Relaxed surfaces of Si2BP (I-42d)

Miller indices refer to the conventional cell with roughly a = 5.0 Å, c = 9.9 Å. A slab's termination, or an adsorbate's site, needn't be the most stable one. Unless it was free, the lattice is the bulk crystal's, which may come from another functional.

A (101) slab with O added as an adsorbate (8 B, 1 O, 8 P and 16 Si atoms), relaxed in r2SCAN with the first 19 atoms held:
33
Lattice="4.9663 0 0 0 11.0422 0 0 0 22.5913" pbc="T T F"
P 2.579 6.711 5.972
P 4.22 1.649 6.297
Si 1.682 8.804 6.294
Si 1.626 4.817 6.96
Si 3.532 10.504 7.013
B 2.663 2.988 7.216
B 4.918 8.976 7.24
Si 4.055 7.146 7.633
Si 1.225 1.615 7.765
B 0.093 5.41 8.194
B 2.315 0.019 8.513
Si 3.782 3.894 8.683
Si 1.162 9.502 8.824
P 2.458 7.676 9.391
P 0.008 2.179 9.587
Si 0.973 5.984 9.966
Si 3.456 0.559 10.125
P 2.491 4.365 10.504
P 4.941 9.91 10.7
Si 3.659 8.078 11.273
Si 1.299 2.65 11.403
B 4.823 6.526 11.592
B 2.563 1.13 11.895
Si 3.728 4.922 12.313
Si 1.522 10.439 12.426
B 2.397 8.611 12.806
B 0.18 3.542 12.861
Si 4.095 1.758 13.122
Si 1.072 7.015 13.116
P 1.788 4.867 13.774
Si 3.966 8.999 13.877
O 0.026 7.8 14.249
P 0.105 10.965 14.16

A (101) slab with O added as an adsorbate (8 B, 1 O, 8 P and 16 Si atoms), relaxed in r2SCAN with the first 19 atoms held:
33
Lattice="4.9663 0 0 0 11.0422 0 0 0 22.5913" pbc="T T F"
P 2.579 6.711 5.972
P 4.22 1.649 6.297
Si 1.682 8.804 6.294
Si 1.626 4.817 6.96
Si 3.532 10.504 7.013
B 2.663 2.988 7.216
B 4.918 8.976 7.24
Si 4.055 7.146 7.633
Si 1.225 1.615 7.765
B 0.093 5.41 8.194
B 2.315 0.019 8.513
Si 3.782 3.894 8.683
Si 1.162 9.502 8.824
P 2.458 7.676 9.391
P 0.008 2.179 9.587
Si 0.973 5.984 9.966
Si 3.456 0.559 10.125
P 2.491 4.365 10.504
P 4.941 9.91 10.7
Si 3.639 8.089 11.253
Si 1.317 2.696 11.409
B 4.805 6.549 11.545
B 2.474 1.047 11.9
Si 3.736 4.988 12.321
Si 1.5 10.348 12.451
B 2.417 8.559 12.846
B 0.283 3.674 12.902
Si 1.061 7.039 13.057
Si 3.894 1.23 13.273
O 4.746 2.523 13.706
P 1.783 4.972 13.778
Si 4.131 8.547 13.831
P 0.058 10.593 14.222

A (101) slab with S added as an adsorbate (8 B, 8 P, 1 S and 16 Si atoms), relaxed in r2SCAN with the first 19 atoms held:
33
Lattice="4.9663 0 0 0 11.0422 0 0 0 22.5913" pbc="T T F"
P 2.579 6.711 5.972
P 4.22 1.649 6.297
Si 1.682 8.804 6.294
Si 1.626 4.817 6.96
Si 3.532 10.504 7.013
B 2.663 2.988 7.216
B 4.918 8.976 7.24
Si 4.055 7.146 7.633
Si 1.225 1.615 7.765
B 0.093 5.41 8.194
B 2.315 0.019 8.513
Si 3.782 3.894 8.683
Si 1.162 9.502 8.824
P 2.458 7.676 9.391
P 0.008 2.179 9.587
Si 0.973 5.984 9.966
Si 3.456 0.559 10.125
P 2.491 4.365 10.504
P 4.941 9.91 10.7
Si 3.673 8.078 11.262
Si 1.248 2.644 11.416
B 4.889 6.539 11.595
B 2.482 1.099 11.829
Si 3.809 4.978 12.311
Si 1.52 10.467 12.421
B 2.479 8.713 12.811
B 4.956 3.348 12.896
Si 3.932 1.613 13.061
Si 1.104 7.247 13.07
Si 4.177 8.869 13.797
P 2.334 5.537 14.054
P 0.081 10.932 14.139
S 1.17 3.764 14.349

A (101) slab with S added as an adsorbate (8 B, 8 P, 1 S and 16 Si atoms), relaxed in r2SCAN with the first 19 atoms held:
33
Lattice="4.9663 0 0 0 11.0422 0 0 0 22.5913" pbc="T T F"
P 2.579 6.711 5.972
P 4.22 1.649 6.297
Si 1.682 8.804 6.294
Si 1.626 4.817 6.96
Si 3.532 10.504 7.013
B 2.663 2.988 7.216
B 4.918 8.976 7.24
Si 4.055 7.146 7.633
Si 1.225 1.615 7.765
B 0.093 5.41 8.194
B 2.315 0.019 8.513
Si 3.782 3.894 8.683
Si 1.162 9.502 8.824
P 2.458 7.676 9.391
P 0.008 2.179 9.587
Si 0.973 5.984 9.966
Si 3.456 0.559 10.125
P 2.491 4.365 10.504
P 4.941 9.91 10.7
Si 3.661 8.089 11.298
Si 1.307 2.641 11.392
B 4.823 6.53 11.622
B 2.563 1.124 11.892
Si 3.75 4.899 12.307
Si 1.502 10.433 12.414
B 0.2 3.525 12.848
B 2.369 8.615 12.812
Si 4.103 1.761 13.103
Si 1.138 6.937 13.123
P 1.824 4.779 13.755
Si 3.866 9.051 13.971
P 0.08 10.982 14.146
S 4.935 7.549 14.956

A (101) slab with S added as an adsorbate (8 B, 8 P, 1 S and 16 Si atoms), relaxed in r2SCAN with the first 19 atoms held:
33
Lattice="4.9663 0 0 0 11.0422 0 0 0 22.5913" pbc="T T F"
P 2.579 6.711 5.972
P 4.22 1.649 6.297
Si 1.682 8.804 6.294
Si 1.626 4.817 6.96
Si 3.532 10.504 7.013
B 2.663 2.988 7.216
B 4.918 8.976 7.24
Si 4.055 7.146 7.633
Si 1.225 1.615 7.765
B 0.093 5.41 8.194
B 2.315 0.019 8.513
Si 3.782 3.894 8.683
Si 1.162 9.502 8.824
P 2.458 7.676 9.391
P 0.008 2.179 9.587
Si 0.973 5.984 9.966
Si 3.456 0.559 10.125
P 2.491 4.365 10.504
P 4.941 9.91 10.7
Si 3.634 8.105 11.236
Si 1.301 2.696 11.458
B 4.809 6.579 11.512
B 2.462 1.035 11.896
Si 3.773 5.022 12.289
Si 1.488 10.338 12.451
B 2.416 8.558 12.828
B 0.398 3.839 12.915
Si 1.06 7.07 13.022
Si 3.804 1.13 13.356
P 1.862 5.064 13.738
Si 4.126 8.466 13.815
P 0.024 10.488 14.21
S 4.875 2.617 14.337

A (101) slab with S added as an adsorbate (8 B, 8 P, 1 S and 16 Si atoms), relaxed in r2SCAN with the first 19 atoms held:
33
Lattice="4.9663 0 0 0 11.0422 0 0 0 22.5913" pbc="T T F"
P 2.579 6.711 5.972
P 4.22 1.649 6.297
Si 1.682 8.804 6.294
Si 1.626 4.817 6.96
Si 3.532 10.504 7.013
B 2.663 2.988 7.216
B 4.918 8.976 7.24
Si 4.055 7.146 7.633
Si 1.225 1.615 7.765
B 0.093 5.41 8.194
B 2.315 0.019 8.513
Si 3.782 3.894 8.683
Si 1.162 9.502 8.824
P 2.458 7.676 9.391
P 0.008 2.179 9.587
Si 0.973 5.984 9.966
Si 3.456 0.559 10.125
P 2.491 4.365 10.504
P 4.941 9.91 10.7
Si 3.631 8.102 11.327
Si 1.303 2.631 11.369
B 4.84 6.512 11.677
B 2.587 1.156 11.855
Si 3.78 4.824 12.3
Si 1.48 10.573 12.455
B 0.202 3.423 12.795
B 2.397 8.771 12.847
Si 0.843 7.548 13.075
Si 3.86 1.886 13.338
P 1.756 4.336 13.792
Si 4.076 9.106 13.797
P 0.064 0.016 14.192
S 2.644 2.794 14.954

A (101) slab (8 B, 8 P and 16 Si atoms), relaxed in r2SCAN with the first 19 atoms held:
32
Lattice="4.9663 0 0 0 11.0422 0 0 0 22.5913" pbc="T T F"
P 2.579 6.711 5.972
P 4.22 1.649 6.297
Si 1.682 8.804 6.294
Si 1.626 4.817 6.96
Si 3.532 10.504 7.013
B 2.663 2.988 7.216
B 4.918 8.976 7.24
Si 4.055 7.146 7.633
Si 1.225 1.615 7.765
B 0.093 5.41 8.194
B 2.315 0.019 8.513
Si 3.782 3.894 8.683
Si 1.162 9.502 8.824
P 2.458 7.676 9.391
P 0.008 2.179 9.587
Si 0.973 5.984 9.966
Si 3.456 0.559 10.125
P 2.491 4.365 10.504
P 4.941 9.91 10.7
Si 3.645 8.083 11.268
Si 1.3 2.65 11.407
B 4.796 6.524 11.58
B 2.577 1.134 11.897
Si 3.707 4.926 12.326
Si 1.571 10.439 12.458
B 0.182 3.556 12.875
B 2.434 8.609 12.852
Si 4.11 1.726 13.129
Si 1.049 7.082 13.077
P 1.73 4.891 13.79
Si 4.163 8.778 13.8
P 0.094 10.873 14.118

A (101) slab (8 B, 8 P and 16 Si atoms), relaxed in HSE06+D4 with the first 19 atoms held:
32
Lattice="4.9663 0 0 0 11.0422 0 0 0 22.5913" pbc="T T F"
P 2.579 6.711 5.972
P 4.22 1.649 6.297
Si 1.682 8.804 6.294
Si 1.626 4.817 6.96
Si 3.532 10.504 7.013
B 2.663 2.988 7.216
B 4.918 8.976 7.24
Si 4.055 7.146 7.633
Si 1.225 1.615 7.765
B 0.093 5.41 8.194
B 2.315 0.019 8.513
Si 3.782 3.894 8.683
Si 1.162 9.502 8.824
P 2.458 7.676 9.391
P 0.008 2.179 9.587
Si 0.973 5.984 9.966
Si 3.456 0.559 10.125
P 2.491 4.365 10.504
P 4.941 9.91 10.7
Si 3.65 8.087 11.242
Si 1.31 2.655 11.377
B 4.795 6.529 11.562
B 2.568 1.137 11.88
Si 3.721 4.926 12.298
Si 1.564 10.438 12.423
B 0.196 3.565 12.837
B 2.432 8.617 12.824
Si 1.094 7.044 13.023
Si 4.106 1.732 13.102
P 1.747 4.876 13.743
Si 4.141 8.813 13.799
P 0.086 10.894 14.08

A (101) slab with O added as an adsorbate (8 B, 1 O, 8 P and 16 Si atoms), relaxed in HSE06+D4 with the first 19 atoms held:
33
Lattice="4.9663 0 0 0 11.0422 0 0 0 22.5913" pbc="T T F"
P 2.579 6.711 5.972
P 4.22 1.649 6.297
Si 1.682 8.804 6.294
Si 1.626 4.817 6.96
Si 3.532 10.504 7.013
B 2.663 2.988 7.216
B 4.918 8.976 7.24
Si 4.055 7.146 7.633
Si 1.225 1.615 7.765
B 0.093 5.41 8.194
B 2.315 0.019 8.513
Si 3.782 3.894 8.683
Si 1.162 9.502 8.824
P 2.458 7.676 9.391
P 0.008 2.179 9.587
Si 0.973 5.984 9.966
Si 3.456 0.559 10.125
P 2.491 4.365 10.504
P 4.941 9.91 10.7
Si 3.661 8.079 11.246
Si 1.308 2.657 11.375
B 4.816 6.53 11.567
B 2.556 1.133 11.878
Si 3.732 4.928 12.289
Si 1.524 10.436 12.389
B 0.192 3.56 12.829
B 2.398 8.611 12.777
Si 4.092 1.759 13.097
Si 1.074 7.013 13.076
P 1.774 4.862 13.727
Si 3.965 8.999 13.847
P 0.101 10.963 14.116
O 0.029 7.81 14.207

A (101) slab with S added as an adsorbate (8 B, 8 P, 1 S and 16 Si atoms), relaxed in HSE06+D4 with the first 19 atoms held:
33
Lattice="4.9663 0 0 0 11.0422 0 0 0 22.5913" pbc="T T F"
P 2.579 6.711 5.972
P 4.22 1.649 6.297
Si 1.682 8.804 6.294
Si 1.626 4.817 6.96
Si 3.532 10.504 7.013
B 2.663 2.988 7.216
B 4.918 8.976 7.24
Si 4.055 7.146 7.633
Si 1.225 1.615 7.765
B 0.093 5.41 8.194
B 2.315 0.019 8.513
Si 3.782 3.894 8.683
Si 1.162 9.502 8.824
P 2.458 7.676 9.391
P 0.008 2.179 9.587
Si 0.973 5.984 9.966
Si 3.456 0.559 10.125
P 2.491 4.365 10.504
P 4.941 9.91 10.7
Si 3.676 8.08 11.234
Si 1.258 2.649 11.388
B 4.888 6.545 11.575
B 2.473 1.103 11.813
Si 3.824 4.979 12.28
Si 1.517 10.47 12.389
B 2.474 8.72 12.784
B 4.966 3.35 12.858
Si 3.918 1.624 13.045
Si 1.131 7.228 13.021
Si 4.153 8.888 13.804
P 2.348 5.532 13.999
P 0.072 10.944 14.104
S 1.211 3.749 14.282

A (101) slab with S added as an adsorbate (8 B, 8 P, 1 S and 16 Si atoms), relaxed in HSE06+D4 with the first 19 atoms held:
33
Lattice="4.9663 0 0 0 11.0422 0 0 0 22.5913" pbc="T T F"
P 2.579 6.711 5.972
P 4.22 1.649 6.297
Si 1.682 8.804 6.294
Si 1.626 4.817 6.96
Si 3.532 10.504 7.013
B 2.663 2.988 7.216
B 4.918 8.976 7.24
Si 4.055 7.146 7.633
Si 1.225 1.615 7.765
B 0.093 5.41 8.194
B 2.315 0.019 8.513
Si 3.782 3.894 8.683
Si 1.162 9.502 8.824
P 2.458 7.676 9.391
P 0.008 2.179 9.587
Si 0.973 5.984 9.966
Si 3.456 0.559 10.125
P 2.491 4.365 10.504
P 4.941 9.91 10.7
Si 3.666 8.087 11.262
Si 1.318 2.647 11.365
B 4.823 6.535 11.597
B 2.554 1.126 11.876
Si 3.757 4.908 12.284
Si 1.499 10.432 12.381
B 0.212 3.54 12.816
B 2.379 8.622 12.785
Si 4.096 1.757 13.086
Si 1.153 6.938 13.076
P 1.824 4.789 13.71
Si 3.867 9.053 13.973
P 0.082 10.983 14.116
S 4.955 7.546 14.913
